Relaxed structures: PtO2 on PtSe2

In the stack, the two sheets are strained by up to about 3% to share a cell.

The stack (O8Pt7Se6), relaxed in r2SCAN+rVV10:
21
Lattice="6.3124 0 0 -3.1562 5.4667 0 0 0 21.5422" pbc="T T F"
Se 2.103 0.002 6.975
Se 5.259 1.821 6.976
Se 2.107 3.644 6.975
Pt 0 0 8.328
Pt 3.156 1.822 8.328
Pt 0 3.644 8.322
Se 1.046 1.828 9.677
Se -2.095 3.643 9.671
Se 1.049 5.462 9.678
O 1.893 1.077 12.669
O 5.046 1.084 12.667
O 0.309 3.813 12.665
O 3.461 3.815 12.673
Pt 0.31 0.171 13.595
Pt 3.467 0.169 13.593
Pt -1.267 2.904 13.594
Pt 1.887 2.903 13.595
O 0.308 1.992 14.521
O 3.466 1.992 14.521
O -1.268 4.727 14.521
O 1.89 4.725 14.521
